Relaxed structures: P-3m1 CaI2(0001) on R-3m CdCl2(0001)

3 cells of CaI2(0001) on 4 of CdCl2(0001), with [01-10] along [1-210]; the film is strained by −0.9% and −0.9% in the plane and +0.9% along its normal. The learned potential PET-MAD placed the film on the substrate, for up to three pairs of terminations. DFT then relaxed up to 6 Å on each side of the interface, with the rest of the substrate held and the rest of the film rigid, and the same atoms of each slab alone.

The interface (9 Ca, 16 Cd, 32 Cl and 18 I atoms), relaxed in r2SCAN+rVV10:
75
Lattice="7.6803 0 0 -3.8401 6.6513 0 0 0 56" pbc="T T F"
Cl 1.917 1.107 7.263
Cl 5.757 1.107 7.263
Cl -0.003 4.432 7.263
Cl 3.837 4.432 7.263
Cd 1.918 3.325 8.706
Cd 5.758 3.325 8.706
Cd -0.002 6.651 8.706
Cd 3.838 6.651 8.706
Cl -0.003 2.217 10.142
Cl 3.838 2.217 10.142
Cl -1.923 5.542 10.142
Cl 1.918 5.542 10.142
Cl 0 0 13.104
Cl 3.84 0 13.104
Cl -1.92 3.326 13.104
Cl 1.92 3.326 13.104
Cd 0 2.217 14.543
Cd 3.84 2.217 14.543
Cd -1.92 5.543 14.543
Cd 1.92 5.543 14.543
Cl 1.92 1.109 15.982
Cl 5.76 1.109 15.982
Cl 0 4.434 15.982
Cl 3.84 4.434 15.982
Cl 0 2.217 18.896
Cl 3.84 2.217 18.896
Cl -1.92 5.543 18.896
Cl 1.92 5.543 18.896
Cd 1.92 1.109 20.335
Cd 5.76 1.109 20.335
Cd 0 4.434 20.335
Cd 3.84 4.434 20.335
Cl 0 0 21.775
Cl 3.84 0 21.775
Cl -1.92 3.326 21.775
Cl 1.92 3.326 21.775
Cl 1.929 1.107 24.722
Cl 5.752 1.109 24.724
Cl -0.001 4.439 24.728
Cl 3.844 4.427 24.719
Cd -3.837 6.65 26.139
Cd 3.854 0 26.173
Cd 1.918 3.314 26.155
Cd 5.749 3.335 26.162
Cl -0.029 2.215 27.571
Cl 3.837 2.216 27.612
Cl 1.948 5.518 27.582
Cl -1.91 5.567 27.592
I 1.104 2.063 31.11
I 4.92 4.277 31.093
I 1.072 6.514 31.101
Ca 6.206 2.069 32.885
Ca 2.366 4.288 32.885
Ca -1.476 6.497 32.893
I 3.647 2.07 34.674
I -0.193 4.282 34.673
I 3.642 6.503 34.672
I 1.084 2.066 38.113
I 4.924 4.283 38.113
I 1.084 6.5 38.113
Ca 6.204 2.066 39.908
Ca 2.364 4.283 39.908
Ca -1.476 6.5 39.908
I 3.644 2.066 41.703
I -0.196 4.283 41.703
I 3.644 6.5 41.703
I 1.084 2.065 45.148
I 4.924 4.282 45.148
I 1.084 6.499 45.148
Ca 6.203 2.06 46.946
Ca 2.363 4.277 46.946
Ca -1.477 6.494 46.946
I 3.644 2.062 48.731
I -0.196 4.28 48.731
I 3.644 6.497 48.731

The strained slab of P-3m1 CaI2(0001) alone (9 Ca and 18 I atoms), relaxed in r2SCAN+rVV10:
27
Lattice="7.6803 0 0 -3.8401 6.6513 0 0 0 30.72" pbc="T T F"
I 1.082 2.066 6.539
I 4.922 4.284 6.538
I 1.079 6.498 6.536
Ca 6.2 2.063 8.324
Ca 2.362 4.281 8.323
Ca -1.478 6.5 8.328
I 3.642 2.065 10.116
I -0.199 4.284 10.115
I 3.64 6.497 10.117
I 1.083 2.063 13.566
I 4.924 4.28 13.566
I 1.083 6.497 13.566
Ca 6.204 2.063 15.361
Ca 2.364 4.28 15.361
Ca -1.477 6.497 15.361
I 3.644 2.063 17.156
I -0.196 4.28 17.156
I 3.644 6.497 17.156
I 1.084 2.062 20.601
I 4.924 4.28 20.601
I 1.084 6.497 20.601
Ca 6.202 2.057 22.399
Ca 2.362 4.274 22.399
Ca -1.478 6.491 22.399
I 3.644 2.06 24.184
I -0.197 4.277 24.184
I 3.644 6.494 24.184
